Relaxed structures from a DFT study of an adlayer of SiH on Si-terminated NiSi2(111)

They can include metastable forms and reference structures, such as a clean host or a free molecule. Learned potentials proposed many of the starting structures, and made any amorphous part.

A slab (H13Ni36Si85), relaxed in rev-vdW-DF2 with the first 54 atoms held:
134
Lattice="11.5344 0 0 -5.7672 9.9891 0 0 0 27.5" pbc="T T F"
Si 0 2.22 6
Si 3.845 2.22 6
Si 7.69 2.22 6
Si -1.922 5.55 6
Si 1.922 5.55 6
Si 5.767 5.55 6
Si -3.845 8.879 6
Si 0 8.879 6
Si 3.845 8.879 6
Ni 1.922 1.11 6.785
Ni 5.767 1.11 6.785
Ni 9.612 1.11 6.785
Ni 0 4.44 6.785
Ni 3.845 4.44 6.785
Ni 7.69 4.44 6.785
Ni -1.922 7.769 6.785
Ni 1.922 7.769 6.785
Ni 5.767 7.769 6.785
Si 0 0 7.57
Si 3.845 0 7.57
Si 7.69 0 7.57
Si -1.922 3.33 7.57
Si 1.922 3.33 7.57
Si 5.767 3.33 7.57
Si -3.845 6.659 7.57
Si 0 6.659 7.57
Si 3.845 6.659 7.57
Si 1.922 1.11 9.139
Si 5.767 1.11 9.139
Si 9.612 1.11 9.139
Si 0 4.44 9.139
Si 3.845 4.44 9.139
Si 7.69 4.44 9.139
Si -1.922 7.769 9.139
Si 1.922 7.769 9.139
Si 5.767 7.769 9.139
Ni 0 0 9.924
Ni 3.845 0 9.924
Ni 7.69 0 9.924
Ni -1.922 3.33 9.924
Ni 1.922 3.33 9.924
Ni 5.767 3.33 9.924
Ni -3.845 6.659 9.924
Ni 0 6.659 9.924
Ni 3.845 6.659 9.924
Si 0 2.22 10.709
Si 3.845 2.22 10.709
Si 7.69 2.22 10.709
Si -1.922 5.55 10.709
Si 1.922 5.55 10.709
Si 5.767 5.55 10.709
Si -3.845 8.879 10.709
Si 0 8.879 10.709
Si 3.845 8.879 10.709
Si -1.873 3.34 12.27
Si 1.947 3.299 12.266
Si 5.817 3.325 12.276
Si -3.83 6.632 12.282
Si 0.039 6.65 12.28
Si 3.884 6.655 12.284
Si -5.738 9.951 12.275
Si -1.914 9.958 12.269
Si 1.969 9.984 12.295
Ni 0.018 2.172 13.03
Ni 3.885 2.197 13.01
Ni 7.763 2.235 13.042
Ni 1.979 5.512 13.042
Ni 0.009 8.886 13.038
Ni 5.774 5.53 13.121
Ni -1.881 5.573 13.089
Ni -3.83 8.833 13.082
Ni 3.896 8.871 13.116
Si 1.954 1.09 13.767
Si 5.831 1.125 13.776
Si 0.044 4.393 13.761
Si 1.941 7.75 13.75
Si 9.66 1.093 13.901
Si 3.87 4.39 13.874
Si 7.735 4.448 13.861
Si 5.795 7.747 13.941
Si -1.89 7.784 13.897
Si 3.917 2.161 15.332
Si 0.053 2.139 15.415
Si 7.826 2.24 15.409
Si 1.97 5.459 15.412
Si 0.042 8.905 15.41
Si 5.791 5.497 15.472
Si -1.8 5.592 15.45
Si 3.879 8.831 15.519
Si -3.833 8.859 15.452
Ni 1.998 1.076 16.028
Ni 0.078 4.351 16.01
Ni 1.9 7.705 15.992
Ni 5.931 1.156 16.058
Ni 3.862 4.318 16.237
Ni 7.784 4.466 16.205
Ni 9.678 1.076 16.264
Ni 5.814 7.696 16.336
Ni -1.846 7.864 16.29
Si 3.965 0.149 16.859
Si 0.117 6.539 16.908
Si 3.737 6.569 16.876
Si -3.675 6.685 16.927
Si 1.919 9.874 16.912
Si 1.883 3.203 17.036
Si 5.912 3.299 16.987
Si -1.809 3.369 16.957
Si -5.643 9.967 17.022
Si 4.004 3.444 18.41
Si 7.044 4.949 18.424
Si 9.253 1.328 18.571
H 7.893 2.026 18.715
Si 5.977 7.054 18.656
Si -1.673 8.008 18.654
H -0.333 8.731 18.821
Si 4.35 1.175 18.962
Si 3.694 7.175 19.146
Si 2.555 9.228 19.136
Si 1.011 2.772 19.241
Si -1.111 3.753 19.236
Si -0.51 6.045 19.156
Si 0.75 0.436 19.271
H 5.757 1.075 19.474
H 4.045 4.364 19.585
H 7.866 4.522 19.599
H 6.902 7.708 19.655
Si -2.902 9.62 19.895
H 0.55 6.345 20.186
H 3.057 6.277 20.165
H 1.549 9.269 20.249
H 1.831 3.27 20.403
H 5.586 9.96 20.36
H -1.854 3.554 20.536
H -2.884 9.36 21.378

A slab (H13Ni36Si85), relaxed in rev-vdW-DF2 with the first 54 atoms held:
134
Lattice="11.5344 0 0 -5.7672 9.9891 0 0 0 27.5" pbc="T T F"
Si 0 2.22 6
Si 3.845 2.22 6
Si 7.69 2.22 6
Si -1.922 5.55 6
Si 1.922 5.55 6
Si 5.767 5.55 6
Si -3.845 8.879 6
Si 0 8.879 6
Si 3.845 8.879 6
Ni 1.922 1.11 6.785
Ni 5.767 1.11 6.785
Ni 9.612 1.11 6.785
Ni 0 4.44 6.785
Ni 3.845 4.44 6.785
Ni 7.69 4.44 6.785
Ni -1.922 7.769 6.785
Ni 1.922 7.769 6.785
Ni 5.767 7.769 6.785
Si 0 0 7.57
Si 3.845 0 7.57
Si 7.69 0 7.57
Si -1.922 3.33 7.57
Si 1.922 3.33 7.57
Si 5.767 3.33 7.57
Si -3.845 6.659 7.57
Si 0 6.659 7.57
Si 3.845 6.659 7.57
Si 1.922 1.11 9.139
Si 5.767 1.11 9.139
Si 9.612 1.11 9.139
Si 0 4.44 9.139
Si 3.845 4.44 9.139
Si 7.69 4.44 9.139
Si -1.922 7.769 9.139
Si 1.922 7.769 9.139
Si 5.767 7.769 9.139
Ni 0 0 9.924
Ni 3.845 0 9.924
Ni 7.69 0 9.924
Ni -1.922 3.33 9.924
Ni 1.922 3.33 9.924
Ni 5.767 3.33 9.924
Ni -3.845 6.659 9.924
Ni 0 6.659 9.924
Ni 3.845 6.659 9.924
Si 0 2.22 10.709
Si 3.845 2.22 10.709
Si 7.69 2.22 10.709
Si -1.922 5.55 10.709
Si 1.922 5.55 10.709
Si 5.767 5.55 10.709
Si -3.845 8.879 10.709
Si 0 8.879 10.709
Si 3.845 8.879 10.709
Si 7.752 0.012 12.299
Si -1.899 3.315 12.28
Si 1.951 3.301 12.279
Si 5.819 3.321 12.276
Si -3.823 6.629 12.273
Si 0.036 6.656 12.292
Si 3.889 6.661 12.284
Si -5.746 9.965 12.262
Si -1.906 9.968 12.266
Ni 0.017 2.178 13.033
Ni 3.896 2.199 13.014
Ni 1.982 5.523 13.04
Ni -3.848 8.843 13.039
Ni 0.035 8.911 13.027
Ni 7.732 2.229 13.137
Ni -1.887 5.54 13.065
Ni 5.788 5.539 13.103
Ni 3.914 8.873 13.137
Si 1.951 7.761 13.734
Si 1.952 1.082 13.773
Si 0.046 4.396 13.75
Si -1.892 7.779 13.774
Si 5.804 1.116 13.902
Si 9.661 1.093 13.929
Si 3.877 4.393 13.868
Si 7.735 4.46 13.922
Si 5.81 7.743 13.966
Si 3.858 2.144 15.345
Si 0.028 2.144 15.417
Si 1.962 5.48 15.408
Si 5.803 5.521 15.444
Si -1.829 5.558 15.44
Si -3.848 8.819 15.414
Si 0.055 8.905 15.401
Si 7.787 2.231 15.514
Si 3.922 8.848 15.547
Ni 1.976 1.052 16.03
Ni 0.076 4.37 15.998
Ni 1.944 7.733 15.974
Ni -1.838 7.806 16.028
Ni 3.862 4.317 16.23
Ni 5.821 1.121 16.31
Ni 9.671 1.087 16.307
Ni 7.783 4.513 16.318
Ni 5.846 7.668 16.407
Si 0.072 6.619 16.818
Si 3.736 6.558 16.885
Si 1.858 3.199 16.984
Si -1.788 3.39 17.016
Si 5.876 3.364 16.955
Si -1.96 9.928 16.973
Si 1.931 9.864 16.966
Si -5.639 9.96 17.04
Si -3.57 6.742 17.126
Si 3.898 3.502 18.397
Si 5.051 1.47 18.456
Si 6.891 4.871 18.497
Si 9.379 1.251 18.66
Si 5.822 7.02 18.69
H 8.058 2.016 18.841
Si -0.475 6.202 19.058
Si 0.883 0.46 19.241
Si 1.103 2.794 19.247
Si -0.975 3.871 19.227
Si 3.545 7.104 19.164
Si 2.517 9.206 19.176
Si -2.555 7.245 19.285
Si -2.663 9.598 19.3
H 4.024 4.339 19.625
H 5.913 1.238 19.652
H 7.607 4.313 19.688
H 6.633 7.837 19.657
H 0.508 6.646 20.106
H 2.914 6.179 20.16
H 1.442 9.268 20.225
H 1.929 3.263 20.419
H -1.768 3.691 20.5
H -5.614 9.973 20.471
H 3.768 0.103 20.566
H -3.139 6.693 20.566

A slab (H13Ni36Si85), relaxed in rev-vdW-DF2 with the first 54 atoms held:
134
Lattice="11.5344 0 0 -5.7672 9.9891 0 0 0 27.5" pbc="T T F"
Si 0 2.22 6
Si 3.845 2.22 6
Si 7.69 2.22 6
Si -1.922 5.55 6
Si 1.922 5.55 6
Si 5.767 5.55 6
Si -3.845 8.879 6
Si 0 8.879 6
Si 3.845 8.879 6
Ni 1.922 1.11 6.785
Ni 5.767 1.11 6.785
Ni 9.612 1.11 6.785
Ni 0 4.44 6.785
Ni 3.845 4.44 6.785
Ni 7.69 4.44 6.785
Ni -1.922 7.769 6.785
Ni 1.922 7.769 6.785
Ni 5.767 7.769 6.785
Si 0 0 7.57
Si 3.845 0 7.57
Si 7.69 0 7.57
Si -1.922 3.33 7.57
Si 1.922 3.33 7.57
Si 5.767 3.33 7.57
Si -3.845 6.659 7.57
Si 0 6.659 7.57
Si 3.845 6.659 7.57
Si 1.922 1.11 9.139
Si 5.767 1.11 9.139
Si 9.612 1.11 9.139
Si 0 4.44 9.139
Si 3.845 4.44 9.139
Si 7.69 4.44 9.139
Si -1.922 7.769 9.139
Si 1.922 7.769 9.139
Si 5.767 7.769 9.139
Ni 0 0 9.924
Ni 3.845 0 9.924
Ni 7.69 0 9.924
Ni -1.922 3.33 9.924
Ni 1.922 3.33 9.924
Ni 5.767 3.33 9.924
Ni -3.845 6.659 9.924
Ni 0 6.659 9.924
Ni 3.845 6.659 9.924
Si 0 2.22 10.709
Si 3.845 2.22 10.709
Si 7.69 2.22 10.709
Si -1.922 5.55 10.709
Si 1.922 5.55 10.709
Si 5.767 5.55 10.709
Si -3.845 8.879 10.709
Si 0 8.879 10.709
Si 3.845 8.879 10.709
Si 7.727 0.026 12.294
Si -1.871 3.317 12.287
Si 1.928 3.279 12.277
Si 5.788 3.302 12.287
Si -3.806 6.65 12.267
Si 0.025 6.648 12.277
Si 3.87 6.66 12.274
Si -1.922 9.949 12.26
Si 5.774 9.974 12.261
Ni 3.836 2.146 13.044
Ni 1.952 5.514 13.001
Ni 5.808 5.554 13.018
Ni 0.031 8.894 13.034
Ni 0.026 2.16 13.112
Ni 7.739 2.26 13.105
Ni -1.882 5.542 13.081
Ni -3.871 8.865 13.082
Ni 3.874 8.888 13.117
Si 3.876 4.391 13.746
Si 1.938 7.723 13.711
Si 5.802 1.126 13.836
Si 0.041 4.394 13.825
Si -1.907 7.774 13.772
Si 7.735 4.477 13.905
Si 5.767 7.746 13.921
Si 1.922 1.065 13.967
Si 9.639 1.112 13.966
Si 5.824 5.542 15.342
Si 3.784 2.09 15.411
Si 1.961 5.368 15.371
Si -3.883 8.796 15.431
Si 0.029 8.877 15.385
Si 0.057 2.124 15.521
Si 7.812 2.307 15.497
Si -1.798 5.53 15.471
Si 3.809 8.858 15.483
Ni 1.895 7.664 15.94
Ni 4.001 4.327 16.001
Ni -1.884 7.785 16.026
Ni 5.905 1.15 16.138
Ni 0.091 4.322 16.1
Ni 7.77 4.577 16.293
Ni 9.62 1.138 16.415
Ni 5.689 7.667 16.354
Ni 1.889 0.93 16.478
Si 3.672 6.447 16.769
Si 5.857 3.348 16.884
Si 0.047 6.581 16.851
Si 1.864 9.832 16.89
Si -1.791 9.918 16.947
Si 5.705 9.869 16.967
Si -1.836 3.465 17.117
Si -3.736 6.779 17.091
Si 1.41 3.063 17.581
Si 3.631 3.469 18.117
Si 5.025 1.533 18.314
Si 6.731 4.903 18.439
Si 5.538 6.958 18.631
Si 2.055 0.102 18.783
Si 9.609 0.806 18.778
Si -0.807 6.627 19.05
Si 3.222 6.88 19.022
Si -2.876 7.804 19.099
Si 2.336 9.042 19.062
Si -1.355 4.309 19.347
H 8.782 1.916 19.396
H 3.93 4.24 19.374
H 2.973 0.989 19.609
H 5.804 1.295 19.569
H 6.198 7.882 19.609
H 7.339 4.374 19.692
Si 0.529 3.01 19.781
H 2.538 5.912 19.935
Si 0.077 0.736 20.009
H 0.166 7.005 20.135
H 1.389 9.292 20.198
H -2.363 4.155 20.447
H -3.439 7.369 20.438
H 1.573 3.578 20.704
H 11.424 0.128 21.373

A slab (H13Ni36Si85), relaxed in rev-vdW-DF2 with the first 54 atoms held:
134
Lattice="11.5344 0 0 -5.7672 9.9891 0 0 0 27.5" pbc="T T F"
Si 0 2.22 6
Si 3.845 2.22 6
Si 7.69 2.22 6
Si -1.922 5.55 6
Si 1.922 5.55 6
Si 5.767 5.55 6
Si -3.845 8.879 6
Si 0 8.879 6
Si 3.845 8.879 6
Ni 1.922 1.11 6.785
Ni 5.767 1.11 6.785
Ni 9.612 1.11 6.785
Ni 0 4.44 6.785
Ni 3.845 4.44 6.785
Ni 7.69 4.44 6.785
Ni -1.922 7.769 6.785
Ni 1.922 7.769 6.785
Ni 5.767 7.769 6.785
Si 0 0 7.57
Si 3.845 0 7.57
Si 7.69 0 7.57
Si -1.922 3.33 7.57
Si 1.922 3.33 7.57
Si 5.767 3.33 7.57
Si -3.845 6.659 7.57
Si 0 6.659 7.57
Si 3.845 6.659 7.57
Si 1.922 1.11 9.139
Si 5.767 1.11 9.139
Si 9.612 1.11 9.139
Si 0 4.44 9.139
Si 3.845 4.44 9.139
Si 7.69 4.44 9.139
Si -1.922 7.769 9.139
Si 1.922 7.769 9.139
Si 5.767 7.769 9.139
Ni 0 0 9.924
Ni 3.845 0 9.924
Ni 7.69 0 9.924
Ni -1.922 3.33 9.924
Ni 1.922 3.33 9.924
Ni 5.767 3.33 9.924
Ni -3.845 6.659 9.924
Ni 0 6.659 9.924
Ni 3.845 6.659 9.924
Si 0 2.22 10.709
Si 3.845 2.22 10.709
Si 7.69 2.22 10.709
Si -1.922 5.55 10.709
Si 1.922 5.55 10.709
Si 5.767 5.55 10.709
Si -3.845 8.879 10.709
Si 0 8.879 10.709
Si 3.845 8.879 10.709
Si 7.758 0.011 12.299
Si -1.871 3.333 12.261
Si 1.946 3.304 12.272
Si 5.815 3.32 12.273
Si 0.039 6.645 12.288
Si 7.7 6.622 12.285
Si 3.886 6.654 12.29
Si -1.914 9.949 12.271
Si -5.744 9.961 12.268
Ni 0.021 2.182 13.039
Ni 3.878 2.187 12.999
Ni 0.039 8.89 13.01
Ni 7.773 2.264 13.073
Ni -1.886 5.542 13.068
Ni 1.978 5.517 13.057
Ni 5.774 5.516 13.121
Ni -3.853 8.832 13.065
Ni 3.912 8.873 13.138
Si 5.833 1.124 13.743
Si 1.946 1.079 13.762
Si 0.037 4.397 13.772
Si -1.89 7.771 13.772
Si 1.956 7.755 13.757
Si 9.666 1.101 13.916
Si 3.862 4.372 13.876
Si 7.741 4.473 13.933
Si 5.803 7.726 13.98
Si 3.876 2.104 15.32
Si 0.04 2.163 15.432
Si 7.838 2.286 15.442
Si 1.945 5.462 15.432
Si 0.065 8.896 15.375
Si 5.776 5.472 15.478
Si -1.84 5.579 15.455
Si -3.848 8.808 15.465
Si 3.921 8.846 15.547
Ni 1.961 1.038 16.019
Ni 5.929 1.157 16.01
Ni 0.051 4.382 16.021
Ni 1.948 7.727 16.011
Ni -1.84 7.822 16.029
Ni 3.824 4.25 16.229
Ni 9.681 1.103 16.286
Ni 7.774 4.537 16.337
Ni 5.825 7.64 16.411
Si 3.962 0.031 16.776
Si 5.879 3.268 16.924
Si 3.737 6.5 16.857
Si 0.059 6.637 16.855
Si 1.92 9.914 16.862
Si 1.851 3.18 17.023
Si -1.814 3.391 17.032
Si -5.642 9.943 17.042
Si -3.578 6.778 17.153
Si 4.011 3.313 18.402
Si 6.844 4.821 18.483
Si 9.185 1.202 18.591
Si 5.78 6.971 18.693
H 7.86 1.953 18.773
Si 4.35 0.994 18.87
Si -0.547 6.26 19.095
Si 3.499 7.011 19.122
Si 2.421 9.096 19.053
Si 0.993 2.782 19.244
Si -1.043 3.931 19.227
Si 0.704 0.444 19.303
Si -2.629 7.318 19.346
H 5.746 0.873 19.4
H 4.053 4.198 19.606
H 7.52 4.255 19.691
H 6.535 7.792 19.701
H 1.289 9.123 20.038
Si -2.952 9.603 19.957
H 2.839 6.075 20.089
H 0.462 6.623 20.147
H 11.28 0.022 20.385
H 1.858 3.243 20.388
H -1.865 3.66 20.462
H -3.233 6.57 20.513
H -2.928 9.649 21.464

A slab (H14Ni36Si86), relaxed in rev-vdW-DF2 with the first 54 atoms held:
136
Lattice="11.5344 0 0 -5.7672 9.9891 0 0 0 27.5" pbc="T T F"
Si 0 2.22 6
Si 3.845 2.22 6
Si 7.69 2.22 6
Si -1.922 5.55 6
Si 1.922 5.55 6
Si 5.767 5.55 6
Si -3.845 8.879 6
Si 0 8.879 6
Si 3.845 8.879 6
Ni 1.922 1.11 6.785
Ni 5.767 1.11 6.785
Ni 9.612 1.11 6.785
Ni 0 4.44 6.785
Ni 3.845 4.44 6.785
Ni 7.69 4.44 6.785
Ni -1.922 7.769 6.785
Ni 1.922 7.769 6.785
Ni 5.767 7.769 6.785
Si 0 0 7.57
Si 3.845 0 7.57
Si 7.69 0 7.57
Si -1.922 3.33 7.57
Si 1.922 3.33 7.57
Si 5.767 3.33 7.57
Si -3.845 6.659 7.57
Si 0 6.659 7.57
Si 3.845 6.659 7.57
Si 1.922 1.11 9.139
Si 5.767 1.11 9.139
Si 9.612 1.11 9.139
Si 0 4.44 9.139
Si 3.845 4.44 9.139
Si 7.69 4.44 9.139
Si -1.922 7.769 9.139
Si 1.922 7.769 9.139
Si 5.767 7.769 9.139
Ni 0 0 9.924
Ni 3.845 0 9.924
Ni 7.69 0 9.924
Ni -1.922 3.33 9.924
Ni 1.922 3.33 9.924
Ni 5.767 3.33 9.924
Ni -3.845 6.659 9.924
Ni 0 6.659 9.924
Ni 3.845 6.659 9.924
Si 0 2.22 10.709
Si 3.845 2.22 10.709
Si 7.69 2.22 10.709
Si -1.922 5.55 10.709
Si 1.922 5.55 10.709
Si 5.767 5.55 10.709
Si -3.845 8.879 10.709
Si 0 8.879 10.709
Si 3.845 8.879 10.709
Si -1.911 9.958 12.248
Si -1.894 3.301 12.277
Si 1.906 3.299 12.282
Si 5.78 3.31 12.275
Si -3.8 6.636 12.272
Si 0.024 6.633 12.266
Si 3.854 6.646 12.281
Si 1.96 9.987 12.276
Si 5.766 9.97 12.274
Ni 3.837 2.161 13.035
Ni 5.81 5.545 13.049
Ni 0.035 8.876 13.003
Ni -0.006 2.176 13.114
Ni 7.708 2.219 13.106
Ni -1.873 5.503 13.111
Ni 1.919 5.528 13.081
Ni -3.838 8.867 13.054
Ni 3.852 8.863 13.124
Si 3.855 4.405 13.742
Si 5.772 1.104 13.824
Si -1.894 7.75 13.751
Si 1.933 7.722 13.845
Si 1.896 1.086 13.917
Si 0.037 4.37 13.948
Si 7.728 4.441 13.895
Si 5.779 7.754 13.874
Si 9.627 1.086 13.963
Si 0.044 8.889 15.284
Si 3.766 2.158 15.358
Si 5.806 5.527 15.362
Si -3.877 8.832 15.359
Si -0.033 2.137 15.542
Si 7.758 2.273 15.45
Si 1.919 5.417 15.464
Si -1.834 5.487 15.471
Si 3.858 8.84 15.486
Ni 3.945 4.347 16.007
Ni -1.833 7.804 16.051
Ni 5.828 1.098 16.203
Ni 1.896 7.735 16.2
Ni 1.841 0.996 16.341
Ni 5.747 7.702 16.286
Ni 9.581 1.088 16.432
Ni 0.048 4.316 16.363
Ni 7.753 4.479 16.352
Si 1.887 9.935 16.741
Si 3.932 0.007 16.767
Si 5.822 3.34 16.783
Si 3.773 6.437 16.84
Si -3.776 6.699 16.796
Si -0.018 6.699 16.856
Si 9.581 3.306 17.197
Si 5.732 9.811 17.19
Si 1.311 2.905 17.726
Si 3.611 3.285 18.044
Si -2.517 7.992 18.278
Si 2.213 0.076 18.423
Si 5.173 1.522 18.477
Si 7.058 4.979 18.608
Si 0.084 5.219 18.583
Si 5.899 7.092 18.591
Si 2 8.417 18.617
Si 8.819 0.67 18.725
Si 3.665 6.849 19.153
H 4.308 4.098 19.342
H 1.365 5.399 19.349
H 5.246 0.351 19.431
H 7.901 1.675 19.407
H 0.748 8.423 19.444
Si 10.944 0.168 19.518
Si -1.495 3.8 19.509
H 8.217 5.421 19.466
H -1.775 7.539 19.496
H 6.748 7.862 19.576
H 2.554 0.841 19.668
Si 0.248 2.307 19.765
Si 5.83 3.376 19.788
H 3.264 5.885 20.23
H -2.31 4.007 20.749
H 5.267 9.25 20.709
H 1.146 2.55 20.945
H 5.485 3.574 21.255

A slab (H14Ni36Si86), relaxed in rev-vdW-DF2 with the first 54 atoms held:
136
Lattice="11.5344 0 0 -5.7672 9.9891 0 0 0 27.5" pbc="T T F"
Si 0 2.22 6
Si 3.845 2.22 6
Si 7.69 2.22 6
Si -1.922 5.55 6
Si 1.922 5.55 6
Si 5.767 5.55 6
Si -3.845 8.879 6
Si 0 8.879 6
Si 3.845 8.879 6
Ni 1.922 1.11 6.785
Ni 5.767 1.11 6.785
Ni 9.612 1.11 6.785
Ni 0 4.44 6.785
Ni 3.845 4.44 6.785
Ni 7.69 4.44 6.785
Ni -1.922 7.769 6.785
Ni 1.922 7.769 6.785
Ni 5.767 7.769 6.785
Si 0 0 7.57
Si 3.845 0 7.57
Si 7.69 0 7.57
Si -1.922 3.33 7.57
Si 1.922 3.33 7.57
Si 5.767 3.33 7.57
Si -3.845 6.659 7.57
Si 0 6.659 7.57
Si 3.845 6.659 7.57
Si 1.922 1.11 9.139
Si 5.767 1.11 9.139
Si 9.612 1.11 9.139
Si 0 4.44 9.139
Si 3.845 4.44 9.139
Si 7.69 4.44 9.139
Si -1.922 7.769 9.139
Si 1.922 7.769 9.139
Si 5.767 7.769 9.139
Ni 0 0 9.924
Ni 3.845 0 9.924
Ni 7.69 0 9.924
Ni -1.922 3.33 9.924
Ni 1.922 3.33 9.924
Ni 5.767 3.33 9.924
Ni -3.845 6.659 9.924
Ni 0 6.659 9.924
Ni 3.845 6.659 9.924
Si 0 2.22 10.709
Si 3.845 2.22 10.709
Si 7.69 2.22 10.709
Si -1.922 5.55 10.709
Si 1.922 5.55 10.709
Si 5.767 5.55 10.709
Si -3.845 8.879 10.709
Si 0 8.879 10.709
Si 3.845 8.879 10.709
Si -1.926 9.969 12.25
Si 7.721 0.013 12.278
Si -1.893 3.299 12.286
Si 1.918 3.286 12.274
Si 5.776 3.312 12.278
Si -3.8 6.635 12.277
Si 0.017 6.639 12.27
Si 3.87 6.638 12.274
Si -5.754 9.975 12.267
Ni 1.929 5.507 13.031
Ni 0.013 8.906 13.012
Ni 0.014 2.175 13.106
Ni 3.837 2.162 13.066
Ni 7.698 2.223 13.098
Ni -1.867 5.503 13.109
Ni 5.809 5.547 13.071
Ni -3.848 8.867 13.076
Ni 3.876 8.871 13.076
Si 1.934 7.738 13.669
Si 3.857 4.404 13.779
Si -1.902 7.755 13.75
Si 5.777 1.127 13.888
Si 9.627 1.098 13.92
Si 0.051 4.362 13.934
Si 7.736 4.438 13.922
Si 5.776 7.76 13.9
Si 1.905 1.079 13.951
Si 0.065 8.953 15.322
Si 3.763 2.17 15.412
Si 1.934 5.413 15.407
Si 5.806 5.542 15.395
Si -3.867 8.823 15.397
Si 0.018 2.127 15.517
Si 7.745 2.251 15.466
Si -1.801 5.479 15.482
Si 3.85 8.834 15.451
Ni 1.914 7.703 15.892
Ni -1.832 7.793 16.038
Ni 3.92 4.384 16.063
Ni 5.843 1.143 16.314
Ni 9.568 1.1 16.282
Ni 0.118 4.283 16.325
Ni 5.744 7.694 16.348
Ni 1.85 0.949 16.419
Ni 7.778 4.492 16.374
Si 0.049 6.717 16.742
Si 5.811 3.404 16.784
Si 3.691 6.527 16.844
Si -1.82 9.969 16.822
Si -3.75 6.732 16.863
Si 1.87 9.807 16.917
Si 5.632 9.867 17.081
Si -1.913 3.323 17.241
Si 1.563 2.952 17.66
Si 3.8 3.433 18.276
Si -2.437 8.092 18.321
Si 0.286 5.303 18.492
Si 2.147 0.105 18.624
Si 9.552 0.976 18.632
Si 5.367 1.619 18.61
Si 7.158 4.859 18.674
Si 5.942 6.97 18.685
H 1.621 5.523 19.14
Si 3.648 7.052 19.148
Si 2.441 9.066 19.074
H -3.132 5.443 19.312
H 3.934 4.359 19.45
H -1.576 7.605 19.447
H 5.102 0.393 19.453
Si -1.24 3.888 19.499
H 2.966 0.933 19.578
Si 0.037 0.323 19.689
H 6.798 7.692 19.695
Si 0.629 2.556 19.847
Si 6.656 2.98 20.041
H 1.521 9.276 20.242
H 3.196 6.228 20.319
H 7.879 2.341 20.638
H -1.996 4.22 20.747
H 1.609 3.006 20.9
H 5.461 9.438 20.859
H 5.779 3.385 21.195

A slab (H14Ni36Si86), relaxed in rev-vdW-DF2 with the first 54 atoms held:
136
Lattice="11.5344 0 0 -5.7672 9.9891 0 0 0 27.5" pbc="T T F"
Si 0 2.22 6
Si 3.845 2.22 6
Si 7.69 2.22 6
Si -1.922 5.55 6
Si 1.922 5.55 6
Si 5.767 5.55 6
Si -3.845 8.879 6
Si 0 8.879 6
Si 3.845 8.879 6
Ni 1.922 1.11 6.785
Ni 5.767 1.11 6.785
Ni 9.612 1.11 6.785
Ni 0 4.44 6.785
Ni 3.845 4.44 6.785
Ni 7.69 4.44 6.785
Ni -1.922 7.769 6.785
Ni 1.922 7.769 6.785
Ni 5.767 7.769 6.785
Si 0 0 7.57
Si 3.845 0 7.57
Si 7.69 0 7.57
Si -1.922 3.33 7.57
Si 1.922 3.33 7.57
Si 5.767 3.33 7.57
Si -3.845 6.659 7.57
Si 0 6.659 7.57
Si 3.845 6.659 7.57
Si 1.922 1.11 9.139
Si 5.767 1.11 9.139
Si 9.612 1.11 9.139
Si 0 4.44 9.139
Si 3.845 4.44 9.139
Si 7.69 4.44 9.139
Si -1.922 7.769 9.139
Si 1.922 7.769 9.139
Si 5.767 7.769 9.139
Ni 0 0 9.924
Ni 3.845 0 9.924
Ni 7.69 0 9.924
Ni -1.922 3.33 9.924
Ni 1.922 3.33 9.924
Ni 5.767 3.33 9.924
Ni -3.845 6.659 9.924
Ni 0 6.659 9.924
Ni 3.845 6.659 9.924
Si 0 2.22 10.709
Si 3.845 2.22 10.709
Si 7.69 2.22 10.709
Si -1.922 5.55 10.709
Si 1.922 5.55 10.709
Si 5.767 5.55 10.709
Si -3.845 8.879 10.709
Si 0 8.879 10.709
Si 3.845 8.879 10.709
Si -1.894 3.305 12.276
Si 1.916 3.293 12.284
Si 5.785 3.316 12.281
Si -3.798 6.643 12.263
Si 0.031 6.63 12.273
Si 3.863 6.649 12.28
Si -1.903 9.95 12.252
Si 1.958 9.98 12.284
Si 5.763 9.951 12.271
Ni 3.841 2.153 13.033
Ni 0.037 8.865 13.021
Ni -0.006 2.158 13.066
Ni 7.714 2.229 13.101
Ni -1.886 5.514 13.088
Ni 1.939 5.527 13.06
Ni 5.826 5.561 13.057
Ni -3.833 8.863 13.052
Ni 3.847 8.85 13.152
Si 3.873 4.406 13.728
Si 5.785 1.097 13.829
Si -1.891 7.745 13.779
Si 1.897 1.082 13.904
Si 0.035 4.376 13.862
Si 7.738 4.454 13.903
Si 1.926 7.701 13.898
Si 5.791 7.767 13.9
Si 9.63 1.083 13.951
Si 0.051 8.831 15.332
Si 3.788 2.161 15.354
Si 7.774 2.295 15.447
Si 5.863 5.577 15.385
Si -3.847 8.836 15.364
Si -0.025 2.115 15.472
Si 1.95 5.393 15.471
Si -1.813 5.501 15.474
Si 3.851 8.818 15.516
Ni 4.014 4.363 15.976
Ni -1.822 7.779 16.075
Ni 5.853 1.104 16.189
Ni 0.049 4.302 16.157
Ni 1.846 1.024 16.3
Ni 7.772 4.503 16.349
Ni 1.86 7.679 16.279
Ni 5.77 7.751 16.316
Ni 9.585 1.1 16.384
Si 3.938 0.01 16.734
Si 1.901 9.909 16.725
Si 5.866 3.35 16.779
Si 3.803 6.444 16.836
Si -3.722 6.744 16.871
Si -1.869 3.347 17.142
Si 0.01 6.477 17.061
Si 5.795 9.861 17.237
Si 1.29 2.998 17.605
Si 3.572 3.272 17.948
Si -2.148 7.958 18.447
Si -3.48 9.985 18.41
Si 5.159 1.582 18.454
Si 6.968 5.002 18.616
Si 5.92 7.134 18.619
Si 8.863 0.762 18.666
Si 2.078 8.503 18.656
H -0.972 8.772 18.99
Si 3.667 6.867 19.135
H 7.84 1.694 19.279
H 4.209 4.14 19.29
Si -0.9 6.116 19.266
H 5.28 0.418 19.409
Si 10.988 0.388 19.52
Si -1.514 3.872 19.458
H 8.126 5.334 19.521
H 2.509 0.889 19.599
H 6.733 7.922 19.612
H 0.906 8.589 19.574
Si 0.34 2.529 19.708
Si 5.654 3.465 19.809
H 3.092 5.857 20.091
H -0.032 6.546 20.417
H 8.992 3.567 20.511
H 5.312 9.453 20.7
H 1.273 2.75 20.863
H 5.283 3.614 21.276
